Relaxed point defects in Ga3In8AlAs12 (I-4)

Each is one defect in a periodic cell, named by the atoms that it adds and removes. Nearby atoms may have rearranged, and its site needn't be the most stable one. Unless it was free, the lattice is the bulk crystal's, which may come from another functional.

One Al vacancy (Al3As48Ga12In32, charge -3), relaxed in r2SCAN:
95
Lattice="0 11.9285 0 11.9285 5.9643 0 2.9821 -2.9821 -17.8393" pbc="T T T"
Ga 2.984 -2.978 -17.837
In 5.968 -0.007 -17.837
As 4.338 -1.49 -16.381
As 7.603 1.482 -16.39
As 4.332 4.483 -16.39
As 10.294 4.478 -16.398
As 7.594 7.451 -16.382
As 13.564 7.451 -16.396
As 10.293 10.444 -16.39
As 13.565 13.412 -16.39
Ga 2.984 0.007 -14.932
In 5.969 2.983 -14.927
In 11.93 2.983 -14.928
Ga 2.999 5.98 -14.92
Ga 8.951 5.96 -14.932
In 5.966 8.944 -14.888
In 11.931 8.949 -14.926
Ga 8.933 11.913 -14.919
As 4.424 1.398 -13.493
As 7.511 4.57 -13.491
As 13.483 4.564 -13.498
As 4.414 7.361 -13.453
As 10.376 7.37 -13.498
As 7.518 10.532 -13.456
As 13.481 10.542 -13.487
As 10.379 13.32 -13.488
In 3.002 2.995 -11.931
In 8.931 2.971 -11.931
In 11.93 5.966 -11.897
In 8.873 8.849 -11.877
In 3.059 9.047 -11.879
In 11.932 11.932 -11.856
In 6.062 6.042 -11.822
In 5.872 11.854 -11.826
As 7.38 1.545 -10.356
As 4.554 4.419 -10.355
As 10.508 4.38 -10.352
As 13.355 7.55 -10.351
As 10.474 10.346 -10.359
As 13.394 13.512 -10.357
As 7.234 7.709 -10.209
As 4.7 10.189 -10.214
In 3.06 -0.075 -9.029
In 8.871 6.036 -9.028
Al 5.965 2.98 -8.924
Al 11.902 8.944 -8.921
Al 11.955 14.908 -8.922
In 3.061 6.034 -8.813
In 8.873 11.855 -8.818
As 4.722 7.674 -7.629
As 7.21 10.212 -7.639
As 4.571 1.528 -7.492
As 1.402 4.4 -7.492
As 7.359 4.434 -7.493
As 10.49 7.524 -7.485
As 1.441 10.363 -7.488
As 10.528 13.487 -7.491
In 2.999 2.968 -5.966
In 8.933 2.994 -5.967
In 5.865 6.031 -5.968
In 3.06 8.85 -6.017
In 8.869 9.038 -6.02
In 6.063 11.853 -5.974
In 11.932 5.962 -5.937
In 11.93 11.926 -5.891
As 1.588 1.422 -4.357
As 10.343 4.542 -4.356
As 7.548 7.392 -4.393
As 4.38 10.5 -4.393
As 7.544 13.36 -4.355
As 4.384 4.528 -4.349
As 1.59 7.405 -4.349
As 10.336 10.486 -4.349
In 5.965 8.946 -2.96
In 5.966 2.979 -2.92
Ga 2.979 5.957 -2.911
Ga 8.931 5.983 -2.925
In 11.931 8.944 -2.921
Ga 2.999 11.911 -2.923
Ga 8.946 11.934 -2.911
In 11.931 14.915 -2.919
As 7.463 4.618 -1.457
As 4.471 7.318 -1.466
As 10.431 7.312 -1.457
As 1.501 10.583 -1.452
As 7.455 10.575 -1.463
As 4.469 13.271 -1.453
As 10.431 13.281 -1.452
As 1.5 4.611 -1.447
Ga 0.002 5.967 -0.002
Ga 5.96 5.966 -0.008
In 2.989 8.945 -0.004
In 8.944 8.949 -0.009
Ga 5.964 11.92 0
In 8.944 14.913 -0.003

One Al vacancy (Al3As48Ga12In32, charge -2, atomic moments summing to 0.6 μB), relaxed in r2SCAN:
95
Lattice="0 11.9285 0 11.9285 5.9643 0 2.9821 -2.9821 -17.8393" pbc="T T T"
As 4.334 -1.488 -16.383
As 7.603 1.489 -16.389
As 4.332 4.478 -16.388
As 10.299 4.477 -16.389
As 7.597 7.449 -16.384
As 13.56 7.451 -16.385
As 10.295 10.447 -16.392
As 13.565 13.411 -16.391
Ga 2.986 0.006 -14.927
In 5.968 2.982 -14.918
In 11.937 2.98 -14.921
Ga 2.994 5.971 -14.926
Ga 8.95 5.961 -14.929
In 5.968 8.945 -14.902
In 11.923 8.952 -14.92
Ga 8.943 11.927 -14.928
As 4.423 1.393 -13.48
As 7.512 4.575 -13.481
As 13.485 4.568 -13.484
As 4.409 7.359 -13.473
As 10.375 7.364 -13.484
As 7.526 10.538 -13.476
As 13.481 10.538 -13.483
As 10.381 13.325 -13.482
In 2.998 2.992 -11.925
In 8.932 2.975 -11.925
In 11.93 5.966 -11.881
In 8.884 8.887 -11.889
In 3.048 9.01 -11.888
In 11.932 11.932 -11.857
In 6.021 6.032 -11.835
In 5.911 11.862 -11.838
As 10.492 10.341 -10.354
As 13.375 13.518 -10.351
As 7.393 1.545 -10.349
As 4.541 4.419 -10.348
As 10.48 4.408 -10.342
As 13.383 7.522 -10.341
As 7.223 7.718 -10.251
As 4.71 10.18 -10.253
In 3.076 -0.09 -8.975
In 8.853 6.052 -8.975
Al 5.965 2.981 -8.929
Al 11.919 8.932 -8.917
Al 11.938 14.922 -8.918
In 3.048 6.037 -8.806
In 8.885 11.852 -8.811
As 4.724 7.68 -7.655
As 7.208 10.206 -7.666
As 4.587 1.526 -7.489
As 1.402 4.398 -7.493
As 7.344 4.435 -7.488
As 10.49 7.534 -7.481
As 1.442 10.353 -7.482
As 10.527 13.488 -7.493
In 2.995 2.965 -5.964
In 8.936 2.995 -5.964
In 5.854 6.04 -5.964
In 3.067 8.839 -6.012
In 8.862 9.049 -6.016
In 6.072 11.843 -5.97
In 11.931 5.962 -5.93
In 11.93 11.926 -5.891
As 1.589 1.419 -4.36
As 4.382 4.526 -4.356
As 10.343 4.544 -4.36
As 1.593 7.399 -4.353
As 7.545 7.395 -4.402
As 4.383 10.497 -4.4
As 10.334 10.491 -4.355
As 7.547 13.359 -4.363
In 5.966 8.946 -2.958
In 5.966 2.978 -2.924
Ga 2.976 5.952 -2.91
Ga 8.928 5.986 -2.927
In 11.928 8.945 -2.926
Ga 3 11.908 -2.923
Ga 8.949 11.937 -2.912
In 11.934 14.914 -2.925
As 7.462 4.619 -1.462
As 4.472 7.315 -1.47
As 10.43 7.312 -1.46
As 1.502 10.58 -1.455
As 7.457 10.578 -1.466
As 4.468 13.273 -1.456
As 10.435 13.282 -1.454
As 1.495 4.608 -1.448
Ga 0.001 0.003 -0.001
In 2.986 2.977 0.001
Ga -0.001 5.964 0.001
Ga 5.962 5.969 -0.008
In 2.99 8.939 -0.005
In 8.943 8.951 -0.008
Ga 5.965 11.922 -0.003
In 8.945 14.915 -0.008

One In vacancy (Al4As48Ga12In31, charge -3), relaxed in r2SCAN:
95
Lattice="0 11.9285 0 11.9285 5.9643 0 2.9821 -2.9821 -17.8393" pbc="T T T"
As 4.327 -1.491 -16.409
As 7.6 1.491 -16.419
As 4.361 4.494 -16.434
As 10.288 4.481 -16.442
As 7.608 7.442 -16.438
As 13.531 7.43 -16.433
As 10.295 10.429 -16.428
As 13.565 13.415 -16.408
Ga 2.967 0 -14.978
In 5.964 2.979 -14.969
In 11.914 2.998 -14.988
Ga 3 5.963 -14.98
Ga 8.951 5.961 -14.987
In 5.981 8.928 -14.988
In 11.932 8.947 -14.972
Ga 8.953 11.926 -14.983
As 4.402 1.398 -13.509
As 7.519 4.565 -13.505
As 13.473 4.566 -13.507
As 4.421 7.36 -13.508
As 10.377 7.363 -13.507
As 7.511 10.535 -13.517
As 13.487 10.534 -13.512
As 10.384 13.325 -13.513
In 2.98 2.987 -11.95
In 8.95 2.978 -11.956
In 2.987 8.948 -11.962
In 8.943 8.95 -11.962
In 5.962 0.002 -11.907
In 5.968 5.958 -11.9
In 11.925 5.967 -11.905
In 11.934 11.93 -11.906
As 7.388 7.546 -10.353
As 4.542 10.35 -10.354
As 10.498 10.357 -10.354
As 13.365 13.505 -10.353
As 7.388 1.582 -10.346
As 4.54 4.384 -10.339
As 10.509 4.384 -10.347
As 13.346 7.546 -10.347
In 2.983 0.003 -8.885
Al 5.965 2.981 -8.879
In 3 5.982 -8.864
In 8.946 5.965 -8.884
Al 5.965 8.947 -8.884
Al 11.912 8.949 -8.896
In 8.929 11.915 -8.868
Al 11.943 14.91 -8.898
As 1.395 4.406 -7.465
As 10.534 13.487 -7.466
As 4.581 1.534 -7.441
As 7.349 4.43 -7.442
As 4.569 7.538 -7.43
As 10.503 7.541 -7.445
As 1.427 10.352 -7.448
As 7.362 10.357 -7.432
In 2.993 2.984 -5.916
In 11.928 5.963 -5.878
In 8.936 14.908 -5.916
In 6.047 6.057 -5.758
In 8.853 8.85 -5.807
In 3.077 9.043 -5.809
In 5.885 11.836 -5.759
In 11.931 11.931 -5.838
As 1.591 1.426 -4.339
As 4.382 4.546 -4.341
As 10.336 4.538 -4.339
As 1.609 7.396 -4.334
As 10.329 10.495 -4.34
As 7.551 13.345 -4.341
As 7.352 7.587 -4.08
As 4.576 10.308 -4.083
Ga 8.879 6.025 -2.97
Ga 3.044 11.864 -2.973
In 5.965 2.979 -2.903
In 11.917 8.944 -2.9
In 11.938 14.907 -2.903
Ga 3.046 6.012 -2.825
Ga 8.887 11.871 -2.832
As 4.661 7.454 -1.686
As 7.271 10.431 -1.689
As 1.5 4.62 -1.454
As 7.463 4.624 -1.456
As 10.41 7.311 -1.455
As 1.521 10.57 -1.459
As 4.463 13.264 -1.459
As 10.429 13.264 -1.456
Ga 5.881 6.02 -0.103
In 3.086 8.863 -0.132
In 8.847 9.023 -0.134
Ga 6.044 11.864 -0.107
In 2.988 2.975 -0.03
Ga 0 5.961 -0.002
Ga 11.931 5.958 -0.047
In 8.944 14.912 -0.033

One interstitial As atom (Al4As49Ga12In32, charge +1), relaxed in r2SCAN:
97
Lattice="0 11.9285 0 11.9285 5.9643 0 2.9821 -2.9821 -17.8393" pbc="T T T"
Ga 14.909 2.988 -17.837
As 4.324 -1.474 -16.398
As 7.572 1.491 -16.412
As 4.342 4.462 -16.416
As 10.295 4.491 -16.441
As 7.605 7.446 -16.408
As 13.571 7.433 -16.422
As 10.29 10.443 -16.406
As 13.564 13.409 -16.406
In 11.936 3.01 -15.005
Ga 3.002 5.956 -14.998
Ga 8.954 5.952 -14.984
In 5.965 8.946 -14.985
In 11.933 8.924 -15
Ga 8.912 11.92 -14.999
Ga 2.99 0.017 -14.948
In 5.949 2.972 -14.935
As 13.494 10.512 -13.574
As 10.291 13.412 -13.592
As 4.37 1.435 -13.476
As 7.519 4.573 -13.529
As 13.475 4.565 -13.529
As 4.451 7.324 -13.547
As 10.411 7.321 -13.546
As 7.479 10.555 -13.53
In 11.878 11.979 -12.175
In 8.894 8.877 -12.1
In 3.058 8.957 -12.071
In 5.929 0.015 -11.918
In 2.926 3.033 -11.907
In 8.912 3.012 -11.946
In 11.924 5.925 -11.912
In 6.001 5.967 -11.92
As 7.366 1.588 -10.376
As 4.601 4.366 -10.373
As 10.486 4.386 -10.356
As 13.365 7.48 -10.37
As 7.408 7.555 -10.371
As 4.543 10.324 -10.376
As 10.345 10.341 -10.382
As 13.376 13.605 -10.367
As 12.545 11.31 -9.57
In 2.991 -0.044 -8.914
Al 5.987 2.973 -8.906
In 8.942 5.966 -8.912
Al 11.952 8.832 -8.918
Al 5.996 8.967 -8.931
In 8.876 11.957 -8.895
Al 11.907 14.939 -8.896
In 3.235 5.981 -8.846
As 4.595 1.513 -7.496
As 7.38 4.398 -7.468
As 1.397 10.371 -7.456
As 7.355 10.368 -7.453
As 10.548 13.449 -7.483
As 10.517 7.505 -7.447
As 4.65 7.593 -7.392
As 1.443 4.369 -7.316
In 3.099 2.877 -5.857
In 2.969 8.967 -5.899
In 8.945 8.953 -5.924
In 8.976 14.885 -5.947
In 6.016 5.947 -5.837
In 11.933 5.954 -5.848
In 5.967 11.91 -5.841
In 11.919 11.934 -5.8
As 1.584 1.417 -4.311
As 4.404 4.537 -4.319
As 10.342 4.518 -4.334
As 1.588 7.415 -4.309
As 7.569 7.404 -4.315
As 4.372 10.503 -4.309
As 10.321 10.491 -4.313
As 7.551 13.37 -4.341
In 5.981 2.978 -2.88
Ga 2.981 5.965 -2.89
Ga 8.956 5.955 -2.891
In 5.966 8.945 -2.89
In 11.924 8.949 -2.896
Ga 2.977 11.92 -2.858
Ga 8.932 11.94 -2.891
In 11.925 14.922 -2.873
As 1.495 4.616 -1.46
As 4.472 7.304 -1.455
As 10.439 7.302 -1.456
As 7.456 10.593 -1.454
As 7.469 4.618 -1.442
As 1.496 10.579 -1.421
As 4.468 13.28 -1.443
As 10.428 13.273 -1.446
In 2.971 2.983 -0.017
Ga 0.002 5.959 -0.015
Ga 5.96 5.958 -0.011
In 2.993 8.935 -0.008
In 8.951 8.951 -0.041
Ga 5.962 11.928 -0.008
In 8.947 14.907 -0.009

One interstitial As atom (Al4As49Ga12In32, charge +3), relaxed in r2SCAN:
97
Lattice="0 11.9285 0 11.9285 5.9643 0 2.9821 -2.9821 -17.8393" pbc="T T T"
As 4.326 -1.484 -16.403
As 7.595 1.49 -16.406
As 4.342 4.467 -16.41
As 10.297 4.483 -16.413
As 7.606 7.446 -16.399
As 13.565 7.439 -16.412
As 10.293 10.445 -16.41
As 13.567 13.41 -16.402
Ga 2.986 0.004 -14.97
In 5.969 2.981 -14.956
In 11.932 2.987 -14.99
Ga 2.997 5.958 -14.993
Ga 8.955 5.96 -14.973
In 5.965 8.946 -14.985
In 11.93 8.941 -14.997
Ga 8.943 11.929 -14.992
As 13.515 10.497 -13.555
As 4.409 1.395 -13.522
As 7.525 4.573 -13.526
As 13.455 4.579 -13.531
As 4.444 7.326 -13.532
As 10.412 7.35 -13.531
As 7.487 10.567 -13.534
As 10.344 13.36 -13.55
In 8.843 8.87 -12.114
In 3.081 9.015 -12.107
In 11.931 11.928 -12.1
In 2.993 2.972 -11.988
In 8.934 2.993 -11.987
In 5.913 -0.018 -11.927
In 6.014 5.976 -11.926
In 11.929 5.961 -11.916
As 7.335 1.606 -10.413
As 4.592 4.358 -10.412
As 10.487 4.394 -10.389
As 13.37 7.532 -10.391
As 7.413 7.559 -10.352
As 10.484 10.347 -10.351
As 13.374 13.511 -10.352
As 4.516 10.33 -10.35
In 2.967 0 -8.922
Al 5.964 2.983 -8.914
In 3.187 5.952 -8.915
In 8.967 5.966 -8.921
Al 11.935 8.829 -8.915
Al 5.966 8.946 -8.929
In 8.74 11.948 -8.911
As 11.922 11.922 -8.92
Al 11.928 15.028 -8.917
As 4.56 1.554 -7.497
As 1.426 4.39 -7.464
As 7.372 4.41 -7.498
As 10.514 7.506 -7.45
As 1.419 10.388 -7.452
As 10.51 13.507 -7.462
As 4.612 7.546 -7.433
As 7.32 10.348 -7.434
In 6.004 5.967 -5.851
In 11.931 5.964 -5.863
In 8.941 8.942 -5.92
In 2.993 8.955 -5.92
In 5.928 11.926 -5.851
In 3.104 2.894 -5.8
In 8.828 3.069 -5.803
In 11.935 11.931 -5.691
As 1.563 1.428 -4.313
As 10.373 4.532 -4.313
As 4.41 4.561 -4.311
As 1.627 7.432 -4.292
As 7.563 7.403 -4.322
As 4.371 10.492 -4.319
As 10.309 10.467 -4.297
As 7.52 13.335 -4.311
In 5.965 2.981 -2.85
Ga 2.993 5.966 -2.852
Ga 8.951 5.97 -2.881
In 5.969 8.947 -2.885
In 11.93 8.949 -2.858
Ga 2.981 11.92 -2.874
Ga 8.939 11.929 -2.856
In 11.933 14.908 -2.849
As 1.502 4.618 -1.439
As 7.47 4.625 -1.444
As 4.479 7.319 -1.439
As 10.434 7.307 -1.442
As 1.501 10.585 -1.431
As 7.456 10.578 -1.438
As 4.459 13.27 -1.439
As 10.428 13.273 -1.435
Ga -0.001 -0.001 0
In 2.982 2.981 0
Ga 0.002 5.96 -0.002
Ga 5.965 5.965 -0.004
In 2.99 8.945 -0.001
In 8.946 8.943 -0.014
Ga 5.962 11.927 -0.003
In 8.946 14.914 -0.005

One interstitial As atom (Al4As49Ga12In32, charge -1), loosely relaxed in r2SCAN:
97
Lattice="0 11.9285 0 11.9285 5.9643 0 2.9821 -2.9821 -17.8393" pbc="T T T"
As 7.531 7.461 -16.479
As 13.544 13.447 -16.487
As 4.32 -1.476 -16.421
As 7.581 1.494 -16.412
As 4.319 4.488 -16.422
As 10.273 4.481 -16.426
As 13.54 7.46 -16.399
As 10.282 10.438 -16.405
Ga 8.846 5.966 -15.054
Ga 2.954 -0.009 -14.983
In 5.937 2.983 -14.954
In 11.901 2.951 -14.994
Ga 2.955 6.03 -15.031
In 5.967 8.971 -14.966
Ga 8.924 11.93 -14.97
In 11.914 8.945 -14.91
As 13.501 4.483 -13.563
As 10.277 7.298 -13.62
As 4.439 7.354 -13.563
As 13.506 10.609 -13.58
As 4.403 1.353 -13.529
As 7.49 4.574 -13.537
As 7.529 10.523 -13.504
As 10.367 13.309 -13.525
In 11.817 5.764 -12.063
In 3.008 2.988 -12.039
In 8.907 2.96 -12.006
In 2.988 8.872 -11.995
In 9.036 8.965 -11.967
In 6.004 6.018 -11.913
In 5.95 11.9 -11.914
In 11.906 11.895 -11.915
As 12.477 8.093 -11.315
As 7.297 1.63 -10.4
As 10.476 4.31 -10.371
As 4.54 4.464 -10.424
As 7.463 7.562 -10.382
As 4.596 10.227 -10.407
As 13.336 13.493 -10.384
As 10.442 10.445 -10.285
As 2.335 1.996 -9.505
Al 11.996 8.923 -8.975
Al 5.875 3.001 -8.942
In 8.964 5.948 -8.946
In 2.958 5.962 -8.923
Al 6.014 8.899 -8.92
In 8.852 12.016 -8.942
Al 11.902 14.85 -8.928
In 3.097 -0.298 -8.792
As 7.333 4.415 -7.517
As 4.565 7.513 -7.491
As 10.573 7.503 -7.536
As 7.355 10.379 -7.481
As 10.466 13.508 -7.466
As 4.643 1.501 -7.414
As 1.334 4.484 -7.445
As 1.363 10.243 -7.422
In 2.971 2.984 -6.017
In 8.906 3.023 -5.954
In 8.989 8.949 -6.006
In 5.961 5.964 -5.891
In 11.942 5.964 -5.906
In 3.004 8.894 -5.899
In 11.911 12.006 -5.858
In 6.025 11.917 -5.805
As 1.592 1.444 -4.378
As 4.356 4.529 -4.375
As 10.323 4.559 -4.364
As 7.563 7.417 -4.386
As 10.334 10.509 -4.368
As 1.574 7.415 -4.29
As 4.378 10.492 -4.333
As 7.582 13.385 -4.309
In 5.942 2.998 -2.927
Ga 2.972 5.944 -2.903
Ga 8.936 5.988 -2.917
In 5.97 8.936 -2.917
In 11.925 8.959 -2.949
Ga 2.972 11.942 -2.918
Ga 8.956 11.921 -2.896
In 11.889 14.938 -2.909
As 1.483 4.608 -1.461
As 7.447 4.627 -1.48
As 4.462 7.301 -1.476
As 10.417 7.351 -1.485
As 1.468 10.608 -1.487
As 7.451 10.586 -1.466
As 4.459 13.288 -1.472
As 10.429 13.271 -1.454
Ga 11.915 6.007 -0.054
In 2.939 8.94 -0.072
In 2.973 2.986 -0.021
Ga 5.956 5.962 -0.021
In 8.931 8.958 -0.014
Ga 5.952 11.937 -0.026
Ga 11.923 11.926 -0.006
In 8.917 14.901 -0.036

One interstitial As atom (Al4As49Ga12In32, charge -3), loosely relaxed in r2SCAN:
97
Lattice="0 11.9285 0 11.9285 5.9643 0 2.9821 -2.9821 -17.8393" pbc="T T T"
In 5.907 5.989 -17.819
In 11.861 11.937 -17.766
As 4.441 -1.545 -16.48
As 13.649 7.321 -16.472
As 13.583 13.528 -16.498
As 7.553 1.564 -16.42
As 4.26 4.487 -16.385
As 10.282 4.479 -16.414
As 7.609 7.452 -16.448
As 10.272 10.43 -16.335
Ga 3.086 -0.112 -15.049
In 11.953 3.008 -14.952
Ga 8.889 5.936 -14.979
Ga 2.84 5.963 -14.999
Ga 8.966 12.027 -15.027
In 5.898 2.998 -14.927
In 6.095 9.008 -14.928
As 12.409 10.889 -14.657
In 12.652 8.36 -14.24
As 4.498 1.258 -13.556
As 4.454 7.476 -13.625
As 7.407 4.617 -13.507
As 13.496 4.594 -13.519
As 10.314 7.279 -13.537
As 7.61 10.604 -13.504
As 10.329 13.431 -13.5
As 2.448 5.202 -12.671
In 2.693 2.648 -12.228
In 8.861 3.042 -11.993
In 2.957 8.912 -11.998
In 8.943 8.896 -12.017
In 11.901 11.867 -12.047
In 11.862 5.925 -11.897
In 5.783 5.956 -11.919
In 6.005 11.879 -11.884
As 7.381 1.587 -10.355
As 4.477 4.215 -10.413
As 7.321 7.537 -10.411
As 4.515 10.332 -10.363
As 10.524 10.3 -10.416
As 13.264 13.555 -10.366
As 10.441 4.366 -10.334
As 13.316 7.426 -10.266
In 2.972 5.93 -9.067
In 8.901 5.996 -8.958
In 8.98 11.917 -8.989
In 2.992 -0.037 -8.865
Al 5.969 3.015 -8.912
Al 5.944 8.941 -8.938
Al 11.929 8.924 -8.924
Al 11.925 14.955 -8.9
As 4.58 1.561 -7.47
As 1.397 4.418 -7.518
As 7.373 4.422 -7.469
As 4.518 7.505 -7.53
As 10.487 7.537 -7.486
As 7.367 10.38 -7.521
As 10.518 13.485 -7.502
As 1.38 10.378 -7.421
In 2.972 2.999 -5.974
In 8.95 2.98 -5.958
In 5.938 5.989 -5.917
In 11.897 5.997 -5.879
In 2.976 8.924 -5.945
In 8.92 8.965 -5.946
In 5.981 11.93 -5.897
In 11.931 11.936 -5.924
As 1.564 1.471 -4.364
As 10.326 4.536 -4.353
As 4.366 4.555 -4.368
As 7.514 7.42 -4.356
As 4.378 10.502 -4.372
As 10.326 10.537 -4.377
As 7.546 13.377 -4.353
As 1.562 7.401 -4.35
In 5.962 3.017 -2.921
Ga 2.975 5.987 -2.911
Ga 8.931 5.983 -2.919
In 5.951 8.98 -2.888
In 11.918 9.007 -2.932
Ga 2.973 11.951 -2.938
Ga 8.946 11.956 -2.895
In 11.899 14.91 -2.894
As 7.453 4.644 -1.468
As 1.489 4.655 -1.473
As 4.435 7.354 -1.457
As 10.416 7.367 -1.523
As 1.491 10.597 -1.505
As 7.453 10.618 -1.457
As 4.455 13.302 -1.502
As 10.395 13.302 -1.423
Ga 11.934 6.037 -0.092
In 2.995 3.025 -0.04
Ga 5.946 5.994 -0.03
In 8.92 8.957 -0.016
Ga 11.897 11.926 -0.003
Ga 5.958 11.997 -0.009

One interstitial As atom (Al4As49Ga12In32, charge +2, atomic moments summing to 0.5 μB), loosely relaxed in r2SCAN:
97
Lattice="0 11.9285 0 11.9285 5.9643 0 2.9821 -2.9821 -17.8393" pbc="T T T"
As 4.324 -1.48 -16.408
As 7.587 1.489 -16.413
As 4.341 4.464 -16.415
As 10.298 4.482 -16.431
As 7.612 7.442 -16.412
As 13.566 7.439 -16.418
As 10.295 10.443 -16.411
As 13.567 13.408 -16.405
Ga 2.986 0.009 -14.968
In 5.962 2.977 -14.953
In 11.934 2.995 -14.998
Ga 8.955 5.948 -14.985
Ga 3 5.957 -14.996
In 5.971 8.945 -15.004
In 11.931 8.934 -14.996
Ga 8.933 11.925 -14.998
As 4.462 7.322 -13.551
As 13.513 10.498 -13.555
As 10.32 13.383 -13.567
As 4.406 1.398 -13.51
As 7.522 4.57 -13.528
As 13.46 4.579 -13.533
As 10.415 7.324 -13.546
As 7.48 10.562 -13.541
In 8.843 8.845 -12.139
In 3.103 9.01 -12.125
In 11.91 11.945 -12.137
In 2.982 2.978 -11.969
In 8.922 3 -11.964
In 5.934 -0.002 -11.914
In 11.924 5.945 -11.903
In 6.007 5.968 -11.921
As 7.368 1.584 -10.386
As 4.593 4.349 -10.398
As 10.495 4.378 -10.369
As 7.414 7.549 -10.359
As 13.37 7.522 -10.382
As 4.527 10.332 -10.361
As 10.403 10.297 -10.399
As 13.411 13.579 -10.391
As 12.233 11.635 -9.246
In 2.972 -0.017 -8.911
Al 5.985 2.972 -8.909
In 3.216 5.949 -8.88
In 8.955 5.95 -8.911
Al 11.934 8.831 -8.915
Al 5.981 8.954 -8.932
In 8.852 11.947 -8.895
Al 11.916 14.951 -8.903
As 4.59 1.522 -7.497
As 7.373 4.4 -7.477
As 1.404 10.371 -7.462
As 7.35 10.354 -7.456
As 10.529 13.473 -7.47
As 1.463 4.338 -7.377
As 10.515 7.498 -7.448
As 4.627 7.566 -7.416
In 11.931 5.948 -5.855
In 8.943 8.944 -5.922
In 2.979 8.961 -5.911
In 8.942 14.916 -5.911
In 3.132 2.86 -5.808
In 6.011 5.954 -5.849
In 5.969 11.912 -5.847
In 11.926 11.933 -5.787
As 1.573 1.415 -4.312
As 4.413 4.549 -4.312
As 10.348 4.525 -4.326
As 1.602 7.413 -4.316
As 7.565 7.402 -4.321
As 4.377 10.497 -4.321
As 10.327 10.481 -4.319
As 7.544 13.364 -4.335
In 5.983 2.976 -2.868
Ga 2.982 5.966 -2.88
Ga 8.956 5.963 -2.89
In 5.968 8.944 -2.891
In 11.925 8.949 -2.883
Ga 2.983 11.915 -2.868
Ga 8.939 11.937 -2.892
In 11.928 14.912 -2.877
As 1.498 4.616 -1.454
As 4.474 7.309 -1.452
As 10.437 7.306 -1.45
As 7.462 10.587 -1.457
As 7.473 4.621 -1.444
As 1.498 10.575 -1.433
As 4.466 13.274 -1.445
As 10.431 13.27 -1.449
Ga 0 -0.001 -0.005
In 2.978 2.982 -0.014
Ga 0.002 5.959 -0.014
Ga 5.964 5.959 -0.014
In 2.991 8.937 -0.009
In 8.948 8.949 -0.031
Ga 5.968 11.926 -0.014
In 8.952 14.908 -0.013

One interstitial As atom (Al4As49Ga12In32, charge -2, atomic moments summing to 0.5 μB), loosely relaxed in r2SCAN:
97
Lattice="0 11.9285 0 11.9285 5.9643 0 2.9821 -2.9821 -17.8393" pbc="T T T"
In 5.921 5.995 -17.825
In 11.86 11.937 -17.798
As 4.436 -1.542 -16.475
As 13.664 7.306 -16.467
As 13.578 13.51 -16.499
As 7.561 1.549 -16.417
As 4.278 4.482 -16.393
As 10.285 4.467 -16.414
As 7.617 7.457 -16.437
As 10.28 10.422 -16.348
Ga 3.084 -0.123 -15.033
In 11.95 2.992 -14.956
Ga 2.846 5.935 -15.016
Ga 8.907 5.934 -14.99
Ga 8.966 12.004 -15.025
In 5.917 3 -14.936
In 6.078 8.995 -14.928
As 12.377 10.921 -14.654
In 12.554 8.415 -14.361
As 4.464 1.287 -13.552
As 4.435 7.459 -13.622
As 7.426 4.622 -13.51
As 13.489 4.585 -13.52
As 10.33 7.264 -13.499
As 7.587 10.603 -13.511
As 10.322 13.422 -13.499
As 2.419 5.204 -12.668
In 2.792 2.72 -12.119
In 8.861 3.038 -11.992
In 2.963 8.92 -11.994
In 8.941 8.921 -12.012
In 11.882 11.899 -11.998
In 11.857 5.878 -11.88
In 5.805 5.97 -11.928
In 5.989 11.892 -11.887
As 7.379 1.584 -10.359
As 4.508 4.239 -10.399
As 7.333 7.541 -10.413
As 4.518 10.333 -10.369
As 10.512 10.313 -10.402
As 13.272 13.567 -10.356
As 10.431 4.353 -10.321
As 13.298 7.433 -10.304
In 2.964 5.935 -9.057
In 8.97 11.925 -8.971
In 2.991 -0.031 -8.888
Al 5.979 2.997 -8.902
In 8.9 5.999 -8.948
Al 5.949 8.942 -8.94
Al 11.921 8.931 -8.928
Al 11.923 14.954 -8.886
As 4.569 1.559 -7.475
As 1.398 4.413 -7.522
As 7.371 4.421 -7.467
As 4.524 7.503 -7.537
As 10.492 7.535 -7.486
As 7.363 10.379 -7.516
As 10.518 13.488 -7.491
As 1.383 10.391 -7.431
In 2.974 3 -5.97
In 2.979 8.927 -5.957
In 8.95 2.986 -5.948
In 5.937 5.987 -5.914
In 11.901 5.997 -5.873
In 8.922 8.966 -5.948
In 5.975 11.93 -5.896
In 11.933 11.932 -5.922
As 1.57 1.469 -4.363
As 4.365 4.554 -4.366
As 1.565 7.403 -4.358
As 7.517 7.418 -4.36
As 4.377 10.498 -4.373
As 10.33 10.531 -4.377
As 7.544 13.374 -4.355
As 10.33 4.54 -4.347
In 5.962 3.012 -2.925
Ga 2.974 5.989 -2.915
Ga 8.93 5.988 -2.919
In 5.953 8.975 -2.896
In 11.919 8.998 -2.935
Ga 2.975 11.945 -2.939
Ga 8.946 11.95 -2.903
In 11.905 14.906 -2.898
As 1.491 4.647 -1.478
As 7.448 4.647 -1.474
As 4.436 7.353 -1.459
As 10.42 7.366 -1.513
As 1.492 10.596 -1.5
As 7.454 10.613 -1.461
As 4.457 13.298 -1.503
As 10.402 13.293 -1.429
Ga 11.934 6.029 -0.084
In 2.997 3.021 -0.044
Ga 5.94 5.989 -0.034
In 8.911 8.948 -0.021
Ga 11.913 11.927 -0.008
Ga 5.959 11.988 -0.018
